Relaxed surfaces of Na6HgBi5 (Cmmm)

Miller indices refer to the conventional cell with roughly a = 4.9 Å, b = 14.6 Å, c = 9.7 Å. A slab's termination, or an adsorbate's site, needn't be the most stable one. Unless it was free, the lattice is the bulk crystal's, which may come from another functional.

A (132) slab (20 Bi, 4 Hg and 24 Na atoms), relaxed in r2SCAN+rVV10:
48
Lattice="10.1067 0 0 -3.3902 11.7135 0 0 0 23.1791" pbc="T T F"
Na 6.717 1.984 7.242
Na 3.378 1.82 7.323
Na -0.015 7.972 7.334
Na 0.058 2.032 7.408
Bi 4.963 4.723 7.37
Bi 8.447 4.747 7.388
Na 6.726 7.582 7.391
Na 3.359 7.721 7.386
Bi -2.22 10.584 7.421
Bi 1.654 4.948 7.502
Bi 2.08 10.676 7.507
Hg 4.977 10.705 7.607
Bi 5.023 3.01 10.057
Bi 8.447 3.058 10.122
Na 6.716 5.887 10.139
Bi -1.799 8.867 10.122
Na -0.033 11.703 10.114
Bi 1.689 3.01 10.174
Na 3.355 5.892 10.209
Na -0.003 6.012 10.216
Hg 1.691 8.874 10.185
Na -0.004 0.084 10.297
Na 6.742 0.121 10.294
Bi 4.967 8.759 10.286
Na 6.754 3.841 12.885
Na 3.394 3.878 12.882
Bi 5.139 6.917 12.893
Bi 1.701 0.952 13.005
Hg -1.691 6.802 12.994
Na 0.003 9.664 12.963
Na 3.391 9.788 13.04
Na 6.752 9.784 12.97
Bi 5.049 0.904 13.057
Bi 8.474 0.952 13.123
Na 0.033 3.973 13.065
Bi 1.799 6.809 13.057
Hg 5.13 4.97 15.572
Bi 8.027 5 15.672
Bi -1.654 10.728 15.677
Na 3.333 1.93 15.771
Bi 2.22 5.092 15.758
Na 0.015 7.704 15.845
Na 6.747 7.955 15.793
Na 3.381 8.094 15.789
Bi 1.66 10.929 15.791
Bi 5.144 10.952 15.809
Na 6.78 1.978 15.937
Na 0.012 2.142 15.856

A (152) slab (25 Bi, 5 Hg and 30 Na atoms), relaxed in r2SCAN+rVV10:
60
Lattice="12.1942 0 0 -5.6733 12.2528 0 0 0 25.0877" pbc="T T F"
Na 0.649 1.756 7.319
Bi -0.263 5.077 7.483
Na -2.093 7.99 7.579
Bi -2.884 11.414 7.772
Na 2.834 4.692 7.938
Na 0.199 10.79 8.03
Bi 1.419 7.688 8.15
Hg 4.25 1.646 8.317
Bi 5.831 4.029 8.801
Na 4.79 7.433 8.772
Bi 3.517 10.631 8.871
Na 7.584 1.395 8.954
Na 9.21 4.29 9.167
Na 6.677 10.432 9.469
Bi 10.729 1.145 9.586
Bi 8.05 7.191 10.049
Bi 0.394 3.952 10.27
Na 1.8 0.91 10.431
Na -0.947 6.931 10.399
Hg -2.36 10.002 10.41
Bi 2.292 6.641 10.951
Na 0.95 9.703 10.993
Bi 5.204 0.511 11.184
Na 3.656 3.558 11.187
Bi 4.164 9.359 11.611
Na 8.47 0.115 11.792
Na 5.531 6.167 11.751
Bi 6.951 3.016 11.988
Na 10.287 2.873 12.402
Hg 8.867 5.952 12.544
Bi 6.03 12.079 12.544
Na 7.446 9.032 12.686
Bi -1.411 8.888 13.1
Na 0.009 5.737 13.337
Na -2.93 11.789 13.296
Bi 1.376 2.545 13.477
Na 1.884 8.346 13.9
Bi 0.335 11.394 13.903
Na 4.59 2.202 14.095
Bi 3.247 5.264 14.136
Hg 7.9 1.903 14.678
Na 6.486 4.973 14.689
Na 3.739 10.994 14.656
Bi 5.146 7.953 14.818
Bi 9.683 4.713 15.038
Bi 7.005 10.759 15.502
Na 11.057 1.472 15.619
Na 8.523 7.614 15.92
Na -2.045 10.51 16.134
Bi 2.023 1.273 16.217
Na 0.75 4.472 16.316
Bi -0.292 7.875 16.287
Hg 1.29 10.258 16.771
Bi 4.121 4.216 16.938
Na 5.34 1.115 17.058
Na 2.705 7.213 17.15
Bi 8.423 0.491 17.316
Na 7.632 3.914 17.508
Bi 5.802 6.828 17.605
Na 4.891 10.148 17.769

A (111) slab (30 Bi, 6 Hg and 36 Na atoms), relaxed in r2SCAN+rVV10:
72
Lattice="10.6975 0 0 -2.1152 14.9362 0 0 0 27.0708" pbc="T T F"
Hg 9.664 0.729 7.712
Na 1.174 3.137 7.677
Na -0.08 10.559 7.869
Bi 2.971 5.887 8.049
Bi 1.768 13.273 8.068
Na 5.558 7.985 8.212
Na 6.38 0.624 8.266
Bi 8.458 3.449 8.874
Na -0.126 6.084 8.882
Na -1.27 13.522 9.068
Bi 7.27 10.697 9.167
Bi 3.215 1.112 9.252
Na 5.293 3.923 9.321
Na 4.161 11.404 9.29
Bi 2.144 8.513 9.386
Bi 7.584 6.24 10.037
Bi 6.336 13.845 10.3
Na 0.109 1.595 10.544
Na -1.091 8.894 10.543
Bi 2.146 4.28 10.77
Bi 1.026 11.706 10.808
Na 4.485 6.627 11.148
Na 3.195 14.13 11.109
Hg 7.587 1.805 11.435
Hg 6.422 9.331 11.626
Na 9.643 4.427 11.83
Na 8.579 11.865 11.912
Bi 1.135 7.022 12.125
Bi 0.044 14.453 12.179
Na 4.271 2.138 12.276
Na 3.213 9.678 12.357
Bi 5.363 12.239 12.918
Bi 6.467 4.386 12.97
Na 8.482 7.187 13.19
Na 7.581 14.796 13.215
Bi 1.161 2.527 13.513
Bi 0.018 9.802 13.558
Na 3.395 5.143 13.881
Na 2.181 12.47 13.856
Bi 5.409 7.944 14.101
Bi 6.513 0.09 14.153
Na 8.664 2.651 14.714
Na 7.606 10.192 14.795
Bi 0.044 5.308 14.946
Bi -0.98 12.812 14.892
Na 3.297 0.464 15.159
Na 2.233 7.903 15.241
Hg 5.455 2.999 15.445
Hg 4.29 10.525 15.636
Na 7.391 5.702 15.923
Na 6.566 13.136 15.961
Bi 0.153 0.624 16.263
Bi -0.967 8.05 16.301
Na 2.27 3.436 16.528
Na 1.07 10.735 16.526
Bi 3.425 13.421 16.771
Bi 4.293 6.09 17.034
Bi 9.733 3.817 17.684
Na 7.716 0.926 17.781
Na 6.584 8.407 17.75
Bi 8.661 11.218 17.818
Bi 4.607 1.632 17.904
Na 0.334 13.743 18.003
Na 1.306 6.246 18.189
Bi 3.419 8.881 18.197
Na 5.497 11.705 18.804
Na 6.318 4.345 18.859
Bi 8.906 6.443 19.022
Bi 7.993 13.993 19.002
Na 1.259 1.771 19.202
Na 0.005 9.192 19.393
Hg 2.213 11.601 19.359

A (010) slab (10 Bi, 2 Hg and 12 Na atoms), relaxed in r2SCAN+rVV10 with the first 8 atoms held:
24
Lattice="4.7568 0 0 0 9.5817 0 0 0 26.8291" pbc="T T F"
Na 0 2.368 12.147
Na 0 7.213 12.147
Bi 2.378 4.791 12.167
Bi 2.378 0 12.261
Hg 0 0 14.568
Na 2.378 2.407 14.568
Bi 0 4.791 14.568
Na 2.378 7.175 14.568
Na 0 2.348 7.187
Na 0 7.233 7.187
Bi 2.378 4.791 7.503
Hg 2.378 0 7.583
Bi 0 4.791 9.619
Bi 0 0 9.656
Na 2.378 2.37 9.811
Na 2.378 7.211 9.811
Bi 2.378 0 17.072
Na 0 2.395 17.054
Na 0 7.187 17.054
Bi 2.378 4.791 17.221
Bi 0 0 19.241
Bi 0 4.791 19.294
Na 2.378 2.352 19.68
Na 2.378 7.23 19.68

A (111) slab (15 Bi, 3 Hg and 18 Na atoms), relaxed in r2SCAN+rVV10 with the first 14 atoms held:
36
Lattice="7.5426 0 0 1.4999 10.5918 0 0 0 26.7521" pbc="T T F"
Na 1.547 5.238 11.175
Hg 6.793 7.706 11.494
Na 4.495 10.174 11.812
Bi 0.778 2.087 12.178
Na 6.043 4.567 12.51
Bi 3.854 7.054 12.877
Na 1.547 9.523 13.194
Bi 5.293 1.448 13.535
Na 2.995 3.965 13.877
Bi 8.231 6.434 14.193
Na 6.043 8.921 14.561
Bi 2.264 0.809 14.892
Na 7.59 3.314 15.259
Hg 5.293 5.782 15.577
Na 4.662 1.602 7.719
Hg 8.132 9.681 7.769
Bi 2.173 3.713 8.087
Na 7.849 6.433 8.275
Na 1.535 0.705 8.936
Bi 5.332 8.763 9.013
Bi 6.958 3.333 9.396
Na 4.409 5.712 9.426
Bi 2.332 8.272 10.188
Na 6.02 0.283 10.572
Bi 3.649 2.698 10.808
Na 2.986 8.241 15.922
Bi 6.933 0.194 16.241
Na 4.532 2.681 16.527
Bi 2.156 5.198 16.907
Na 7.658 7.749 17.67
Bi 5.138 10.174 17.687
Na 1.537 2.202 18.082
Bi 6.679 4.697 18.057
Na 4.216 6.97 18.782
Bi 2.375 9.776 18.971
Na 6.003 1.389 19.235

A (100) slab (25 Bi, 5 Hg and 30 Na atoms), relaxed in r2SCAN+rVV10:
60
Lattice="9.5817 0 0 0 14.3156 0 0 0 24.3336" pbc="T T F"
Na 2.437 4.644 7.035
Na 7.145 4.644 7.035
Na 2.437 9.672 7.035
Na 7.145 9.672 7.035
Na 2.431 0 7.12
Na 7.15 0 7.12
Bi 4.791 7.158 7.338
Bi 4.791 2.374 7.39
Bi 4.791 11.941 7.39
Bi 0 2.404 7.631
Hg 0 7.158 7.577
Bi 0 11.912 7.631
Bi 4.791 4.714 9.557
Bi 4.791 9.602 9.557
Hg 0 0 9.732
Bi 4.791 0 9.678
Na 2.492 7.158 9.71
Na 7.09 7.158 9.71
Na 2.456 2.355 9.751
Na 7.126 2.355 9.751
Bi 0 4.648 9.809
Bi 0 9.668 9.809
Na 2.456 11.96 9.751
Na 7.126 11.96 9.751
Na 2.401 0 12.167
Na 7.181 0 12.167
Bi 0 2.409 12.167
Bi 4.791 2.359 12.167
Na 2.548 4.731 12.167
Na 7.034 4.731 12.167
Hg 0 7.158 12.167
Bi 4.791 7.158 12.167
Na 2.548 9.584 12.167
Na 7.034 9.584 12.167
Bi 0 11.906 12.167
Bi 4.791 11.957 12.167
Bi 0 4.648 14.524
Bi 0 9.668 14.524
Hg 0 0 14.602
Na 2.456 2.355 14.582
Na 7.126 2.355 14.582
Na 2.492 7.158 14.624
Na 7.09 7.158 14.624
Na 2.456 11.96 14.582
Na 7.126 11.96 14.582
Bi 4.791 0 14.656
Bi 4.791 4.714 14.776
Bi 4.791 9.602 14.776
Bi 0 2.404 16.703
Bi 0 11.912 16.703
Hg 0 7.158 16.757
Bi 4.791 2.374 16.944
Bi 4.791 11.941 16.944
Bi 4.791 7.158 16.996
Na 2.431 0 17.214
Na 7.15 0 17.214
Na 2.437 4.644 17.298
Na 7.145 4.644 17.298
Na 2.437 9.672 17.298
Na 7.145 9.672 17.298

A (153) slab (30 Bi, 6 Hg and 36 Na atoms), relaxed in r2SCAN+rVV10 with the first 27 atoms held:
72
Lattice="12.1942 0 0 1.8821 13.7518 0 0 0 26.2902" pbc="T T F"
Bi 4.237 12.18 10.987
Na 13.157 11.412 11.098
Hg 9.875 10.601 11.301
Na 6.593 9.79 11.503
Bi 3.318 9.022 11.615
Na 12.23 8.222 11.794
Bi 8.985 7.466 11.895
Na 5.697 6.651 12.104
Bi 2.373 5.845 12.274
Na 11.242 5.04 12.443
Bi 7.955 4.225 12.652
Na 4.71 3.469 12.753
Bi 1.427 2.668 12.932
Na 10.347 1.901 13.044
Hg 7.065 1.09 13.246
Na 3.783 0.279 13.449
Bi 2.39 13.263 13.56
Na 11.302 12.463 13.74
Bi 8.057 11.706 13.841
Na 4.77 10.891 14.05
Bi 1.445 10.086 14.219
Na 10.315 9.281 14.388
Bi 7.027 8.466 14.597
Na 3.782 7.709 14.699
Bi 12.694 6.909 14.878
Na 9.419 6.141 14.989
Hg 6.137 5.33 15.192
Na 8.361 1.387 7.681
Na 3.773 13.716 7.747
Bi 4.988 0.527 7.782
Hg 11.636 1.981 7.806
Na 9.333 11.879 8.058
Bi 12.422 12.66 8.103
Bi 6.114 11.286 8.403
Na 2.791 10.384 8.499
Na 8.299 8.784 8.832
Bi 11.525 9.395 8.832
Na 1.805 7.164 9.013
Bi 4.965 7.927 9.084
Na 7.337 5.583 9.519
Hg 10.794 6.415 9.453
Bi 4.107 4.901 9.606
Na 1.025 3.884 9.771
Bi 9.759 3.528 9.961
Na 6.535 2.405 10.206
Bi 3.36 1.501 10.327
Na 12.169 0.764 10.587
Bi 10.844 13.636 10.599
Na 7.603 12.94 10.814
Na 2.859 4.583 15.379
Bi 11.748 3.735 15.548
Na 8.407 2.988 15.684
Bi 5.184 2.293 15.842
Na 2.023 1.391 15.969
Bi 10.778 0.667 16.199
Na 9.465 13.532 16.321
Bi 6.239 12.458 16.503
Na 2.83 12.026 16.66
Bi 11.907 11.027 16.887
Hg 5.191 9.539 17.041
Na 8.643 10.364 16.964
Bi 11.039 8.009 17.41
Na 2.011 8.773 17.479
Bi 4.459 6.542 17.665
Na 7.683 7.146 17.652
Na 1.057 5.579 17.984
Bi 9.883 4.657 18.096
Bi 3.559 3.23 18.325
Na 6.631 4.023 18.434
Bi 9.139 1.664 18.721
Na 12.262 2.32 18.684
Na 5.584 0.754 18.783

A (153) slab (30 Bi, 6 Hg and 36 Na atoms), relaxed in r2SCAN+rVV10 with the first 28 atoms held:
72
Lattice="12.1942 0 0 1.8821 13.7518 0 0 0 26.3137" pbc="T T F"
Bi 7.027 8.466 11.021
Na 3.782 7.709 11.122
Bi 12.694 6.909 11.301
Na 9.419 6.141 11.413
Hg 6.137 5.33 11.615
Na 2.855 4.519 11.818
Bi 11.775 3.752 11.929
Na 8.492 2.951 12.108
Bi 5.247 2.195 12.209
Na 1.96 1.38 12.418
Bi 10.829 0.575 12.588
Na 9.387 13.521 12.757
Bi 6.099 12.706 12.966
Na 2.855 11.95 13.067
Bi 11.766 11.149 13.246
Na 8.491 10.382 13.358
Hg 5.209 9.571 13.56
Na 1.928 8.76 13.763
Bi 10.847 7.992 13.875
Na 7.564 7.192 14.054
Bi 4.319 6.435 14.155
Na 1.032 5.62 14.364
Bi 9.902 4.815 14.533
Na 6.577 4.01 14.703
Bi 3.29 3.195 14.911
Na 12.239 2.438 15.013
Bi 8.956 1.638 15.192
Na 5.681 0.87 15.303
Na 13.115 11.519 7.261
Bi 4.033 12.077 7.448
Na 6.776 10.249 7.877
Bi 3.228 9.175 7.996
Hg 10.228 10.568 8.003
Na 12.281 8.188 8.214
Na 5.686 6.731 8.39
Bi 8.739 7.741 8.493
Na 11.069 5.086 8.818
Bi 2.28 5.747 8.764
Na 4.624 3.494 9.108
Bi 7.782 3.99 9.159
Bi 1.335 2.849 9.307
Na 10.396 1.882 9.4
Na 3.691 0.283 9.701
Hg 7.108 1.175 9.741
Bi 2.334 13.169 9.797
Bi 8.148 12.141 10.181
Na 11.355 12.456 10.224
Na 4.855 10.892 10.491
Bi 1.541 10.098 10.576
Na 10.319 9.314 10.887
Hg 2.438 0.077 15.364
Na 13.164 12.954 15.616
Bi 9.868 12.274 15.823
Na 6.623 11.409 15.954
Na 12.222 9.883 16.282
Bi 3.323 10.408 16.339
Bi 8.889 8.954 16.513
Bi 2.61 7.338 16.8
Na 5.762 8.193 16.888
Na 11.324 6.733 16.982
Bi 8.206 5.88 17.168
Hg 1.331 4.282 17.301
Na 4.94 5.018 17.3
Na 10.336 3.447 17.735
Bi 0.707 0.817 17.863
Na 3.82 1.804 17.929
Bi 7.137 2.521 17.865
Na 9.5 0.214 18.26
Bi 8.08 13.288 18.304
Bi 1.688 11.66 18.681
Na 10.067 10.791 18.824
Na 4.809 12.265 18.776

A (010) slab (10 Bi, 2 Hg and 12 Na atoms), relaxed in r2SCAN+rVV10:
24
Lattice="4.7568 0 0 0 9.5817 0 0 0 26.8197" pbc="T T F"
Na 2.378 2.248 7.119
Na 2.378 7.334 7.119
Bi 0 0 7.642
Bi 0 4.791 7.577
Hg 2.378 0 9.587
Bi 2.378 4.791 9.618
Na 0 2.329 9.778
Na 0 7.253 9.778
Na 2.378 2.294 12.156
Na 2.378 7.288 12.156
Bi 0 0 12.253
Bi 0 4.791 12.39
Bi 2.378 4.791 14.43
Bi 2.378 0 14.567
Na 0 2.294 14.664
Na 0 7.288 14.664
Na 2.378 2.329 17.042
Na 2.378 7.253 17.042
Hg 0 0 17.233
Bi 0 4.791 17.202
Bi 2.378 0 19.178
Bi 2.378 4.791 19.242
Na 0 2.248 19.701
Na 0 7.334 19.701

A (133) slab (25 Bi, 5 Hg and 30 Na atoms), relaxed in r2SCAN+rVV10 with the first 24 atoms held:
60
Lattice="10.1067 0 0 -0.032 13.9267 0 0 0 25.905" pbc="T T F"
Bi 1.7 2.066 10.933
Bi 5.048 2.081 10.918
Bi 8.428 2.074 10.925
Na 0 4.937 11.497
Na 3.394 4.945 11.542
Na 6.713 4.981 11.508
Bi 4.992 7.855 12.046
Hg 1.679 7.815 12.084
Bi 8.473 7.774 12.123
Na 10.071 10.684 12.627
Na 6.752 10.648 12.661
Na 3.358 10.693 12.672
Bi 1.658 13.563 13.236
Bi 5.037 13.556 13.243
Bi 8.417 13.548 13.25
Na 3.355 2.536 13.825
Na 6.748 2.492 13.815
Na 0.035 2.5 13.859
Bi 5.115 5.329 14.441
Bi 1.633 5.411 14.363
Hg 8.428 5.37 14.402
Na 6.713 8.24 14.945
Na 0 8.248 14.99
Na 3.394 8.204 14.979
Bi 1.797 12.389 7.5
Bi 4.897 12.331 7.699
Hg 8.356 12.656 7.768
Na 6.67 1.518 7.909
Na 3.369 1.486 8.003
Na 0.075 1.575 7.968
Bi 8.425 4.262 8.535
Bi 5.013 4.266 8.624
Bi 1.702 4.437 8.684
Na 10.02 7.241 8.945
Na 6.712 7.179 9.139
Na 3.28 7.387 9.156
Bi 8.345 9.956 9.735
Bi 1.412 10.169 9.667
Hg 5.051 10.228 9.842
Na -0.001 13.075 10.385
Na 3.281 13.102 10.392
Na 6.673 13.081 10.41
Bi 1.694 11.017 15.637
Bi 5.047 11.254 15.616
Bi 8.415 11.09 15.668
Na 0.008 0.057 16.1
Na 3.339 0.115 16.09
Na 6.848 0.071 16.162
Hg 5.165 2.747 16.524
Bi 1.549 3.03 16.685
Bi 8.523 2.842 16.811
Na 6.748 5.574 17.322
Na 3.365 5.678 17.283
Na -0.004 5.711 17.384
Bi 8.332 8.391 17.73
Bi 1.76 8.496 17.86
Bi 5.071 8.251 18.25
Na 6.68 10.911 18.383
Na 3.456 10.959 18.412
Na 10.076 10.919 18.459

A (134) slab (30 Bi, 6 Hg and 36 Na atoms), relaxed in r2SCAN+rVV10:
72
Lattice="10.1067 0 0 3.3263 16.5347 0 0 0 26.6064" pbc="T T F"
Na 6.679 15.745 7.453
Na 3.311 15.786 7.472
Na 10.085 15.754 7.521
Bi 5.041 1.598 8.401
Bi 1.667 1.67 8.369
Bi 8.589 9.364 8.456
Bi 8.438 1.688 8.567
Bi 11.675 9.35 8.625
Hg 4.934 9.718 8.715
Na 6.676 4.329 9.22
Na 3.356 4.286 9.379
Na 10.082 4.389 9.417
Na 3.265 12.32 9.351
Na 6.772 12.31 9.396
Na 10.098 12.261 9.437
Bi 5.025 15.146 10.13
Bi 11.752 15.184 10.198
Bi 5.028 6.905 10.323
Bi 8.384 15.29 10.27
Bi 8.227 6.968 10.386
Hg 1.716 7.008 10.546
Na 3.342 1.547 11.289
Na 6.73 1.538 11.332
Na 10.157 1.48 11.333
Na 6.727 9.67 11.431
Na 3.314 9.695 11.495
Na 10.066 9.677 11.466
Bi 5.043 12.483 12.224
Bi 1.656 4.33 12.337
Bi 5.095 4.295 12.345
Bi 8.428 12.439 12.286
Bi 11.751 12.489 12.264
Hg 8.429 4.204 12.388
Na 3.326 15.205 13.17
Na 6.746 15.211 13.2
Na 10.114 15.198 13.221
Na 3.391 6.944 13.436
Na 10.077 6.937 13.406
Na 6.709 6.95 13.385
Hg 5.068 1.41 14.218
Bi 1.735 1.284 14.27
Bi 8.402 1.319 14.261
Bi 5.072 9.659 14.342
Bi 8.395 9.709 14.321
Bi 11.781 9.665 14.382
Na 3.403 12.454 15.111
Na 6.757 12.471 15.14
Na 10.096 12.478 15.175
Na 3.34 4.134 15.273
Na 6.767 4.075 15.275
Na 10.155 4.067 15.317
Hg 5 15.141 16.06
Bi 8.596 15.181 16.22
Bi 8.439 6.859 16.336
Bi 11.795 15.243 16.284
Bi 5.071 6.965 16.408
Bi 1.691 7.003 16.476
Na 3.415 1.225 17.189
Na 10.141 1.328 17.227
Na 10.051 9.838 17.21
Na 6.725 9.888 17.169
Na 3.452 9.828 17.255
Na 6.82 1.285 17.387
Hg 11.889 12.43 17.891
Bi 5.059 3.926 18.04
Bi 5.148 12.799 17.981
Bi 1.723 3.943 18.237
Bi 8.455 4.016 18.206
Bi 8.235 12.784 18.15
Na 3.406 6.362 19.134
Na 6.738 6.395 19.086
Na 10.144 6.404 19.154

A (112) slab (20 Bi, 4 Hg and 24 Na atoms), relaxed in r2SCAN+rVV10:
48
Lattice="7.5426 0 0 2.9999 13.165 0 0 0 26.9031" pbc="T T F"
Na 2.973 2.88 7.165
Bi 3.684 6.015 7.377
Na 4.644 9.349 7.351
Bi 4.849 12.498 7.54
Bi 8.479 5.182 8.475
Na 9.053 8.386 8.466
Na 7.539 1.923 8.569
Hg 9.807 11.659 8.704
Bi 5.12 4.008 9.43
Bi 6.925 10.745 9.351
Na 4.384 0.739 9.564
Na 5.977 7.302 9.601
Bi 2.324 3.09 10.649
Na 3.024 6.327 10.774
Bi 3.57 9.483 10.804
Na 4.492 12.868 10.79
Na 7.533 5.186 11.732
Bi 6.698 1.93 11.822
Na 9.002 11.801 11.83
Hg 8.299 8.501 11.85
Bi 5.447 7.545 12.825
Na 5.993 10.789 12.832
Bi 3.839 0.93 12.857
Na 4.511 4.27 12.875
Na 3.031 9.678 14.028
Bi 3.704 13.017 14.046
Na 1.55 3.159 14.072
Bi 2.096 6.403 14.078
Na 6.084 2.146 15.073
Hg 6.787 5.447 15.053
Bi 8.387 12.017 15.081
Na 7.552 8.761 15.171
Na 3.05 1.079 16.113
Bi 3.972 4.465 16.099
Na 4.518 7.62 16.129
Bi 5.219 10.858 16.254
Na 0.158 0.044 17.34
Na 1.566 6.645 17.302
Bi 2.423 9.94 17.473
Bi 8.16 3.202 17.552
Hg 5.278 2.288 18.199
Na 7.546 12.025 18.334
Na 6.033 5.561 18.437
Bi 6.606 8.765 18.428
Bi 2.694 1.45 19.364
Bi 3.859 7.932 19.526
Na 2.899 4.598 19.552
Na 4.57 11.068 19.738
